Relaxed surfaces of Bi2Ga4O9 (Pbam)

Miller indices refer to the conventional cell with roughly a = 7.9 Å, b = 8.3 Å, c = 5.9 Å. A slab's termination, or an adsorbate's site, needn't be the most stable one. Unless it was free, the lattice is the bulk crystal's, which may come from another functional.

A (010) slab (4 Bi, 8 Ga and 18 O atoms), relaxed in r2SCAN with the first 20 atoms held:
30
Lattice="5.9055 0 0 0 7.9643 0 0 0 24.0963" pbc="T T F"
Bi 0 5.924 6.044
O 1.454 7.177 6.62
O 4.451 7.177 6.62
Ga 2.953 6.772 7.554
O 2.953 4.853 7.866
O 0 4.917 7.963
Ga 1.503 3.995 8.827
Ga 4.402 3.995 8.827
O 2.953 7.595 9.176
O 0 2.808 9.289
O 2.953 2.93 9.49
Ga 2.953 1.189 10.077
Bi 0 6.572 10.136
O 1.437 5.018 10.442
O 4.469 5.018 10.442
O 1.437 1.036 11.155
O 4.469 1.036 11.155
Bi 0 2.59 11.46
Ga 2.953 5.171 11.519
O 2.953 6.912 12.106
O 0 6.814 12.281
O 2.953 3.614 12.422
Ga 1.505 0.017 12.767
Ga 4.4 0.017 12.767
O 0 0.928 13.64
O 2.953 0.874 13.729
Ga 2.953 2.793 14.044
O 1.453 3.195 14.977
O 4.452 3.195 14.977
Bi 0 1.942 15.554

A (010) slab with H added as an adsorbate (4 Bi, 8 Ga, 1 H and 18 O atoms, net moment 1 μB), relaxed in r2SCAN with the first 20 atoms held:
31
Lattice="5.9055 0 0 0 7.9643 0 0 0 24.0963" pbc="T T F"
Bi 0 5.924 6.044
O 1.454 7.177 6.62
O 4.451 7.177 6.62
Ga 2.953 6.772 7.554
O 2.953 4.853 7.866
O 0 4.917 7.963
Ga 1.503 3.995 8.827
Ga 4.402 3.995 8.827
O 2.953 7.595 9.176
O 0 2.808 9.289
O 2.953 2.93 9.49
Ga 2.953 1.189 10.077
Bi 0 6.572 10.136
O 1.437 5.018 10.442
O 4.469 5.018 10.442
O 1.437 1.036 11.155
O 4.469 1.036 11.155
Bi 0 2.59 11.46
Ga 2.953 5.171 11.519
O 2.953 6.912 12.106
O 0.002 6.792 12.281
O 2.974 3.654 12.479
Ga 1.492 0.022 12.77
Ga 4.399 0.017 12.781
O 5.895 0.938 13.624
O 2.927 0.889 13.703
Ga 2.955 2.766 14.062
H 0.845 3.856 14.575
O 1.366 3.126 14.926
O 4.393 3.067 15.123
Bi 5.535 1.496 15.738

A (010) slab (4 Bi, 8 Ga and 18 O atoms), relaxed in r2SCAN with the first 20 atoms held:
30
Lattice="5.9055 0 0 0 7.9643 0 0 0 24.0963" pbc="T T F"
Bi 0 5.924 6.044
O 1.454 7.177 6.62
O 4.451 7.177 6.62
Ga 2.953 6.772 7.554
O 2.953 4.853 7.866
O 0 4.917 7.963
Ga 1.503 3.995 8.827
Ga 4.402 3.995 8.827
O 2.953 7.595 9.176
O 0 2.808 9.289
O 2.953 2.93 9.49
Ga 2.953 1.189 10.077
Bi 0 6.572 10.136
O 1.437 5.018 10.442
O 4.469 5.018 10.442
O 1.437 1.036 11.155
O 4.469 1.036 11.155
Bi 0 2.59 11.46
Ga 2.953 5.171 11.519
O 2.953 6.912 12.106
O 5.903 6.814 12.277
O 3.222 3.641 12.439
Ga 1.486 0.014 12.764
Ga 4.382 0.018 12.771
O 2.915 0.88 13.719
O 5.86 0.904 13.663
Ga 2.943 2.799 14.023
O 1.287 3.293 14.605
O 4.265 3.034 15.246
Bi 0.052 1.988 15.529

A (010) slab (4 Bi, 8 Ga and 18 O atoms), relaxed in HSE06+D4 with the first 20 atoms held:
30
Lattice="5.9055 0 0 0 7.9643 0 0 0 24.0963" pbc="T T F"
Bi 0 5.924 6.044
O 1.454 7.177 6.62
O 4.451 7.177 6.62
Ga 2.953 6.772 7.554
O 2.953 4.853 7.866
O 0 4.917 7.963
Ga 1.503 3.995 8.827
Ga 4.402 3.995 8.827
O 2.953 7.595 9.176
O 0 2.808 9.289
O 2.953 2.93 9.49
Ga 2.953 1.189 10.077
Bi 0 6.572 10.136
O 1.437 5.018 10.442
O 4.469 5.018 10.442
O 1.437 1.036 11.155
O 4.469 1.036 11.155
Bi 0 2.59 11.46
Ga 2.953 5.171 11.519
O 2.953 6.912 12.106
O 5.904 6.817 12.258
O 3.251 3.642 12.418
Ga 1.486 0.01 12.747
Ga 4.378 0.016 12.754
O 2.91 0.877 13.697
O 5.853 0.886 13.654
Ga 2.94 2.79 13.98
O 1.268 3.279 14.518
O 4.257 3.015 15.209
Bi 0.051 1.999 15.477
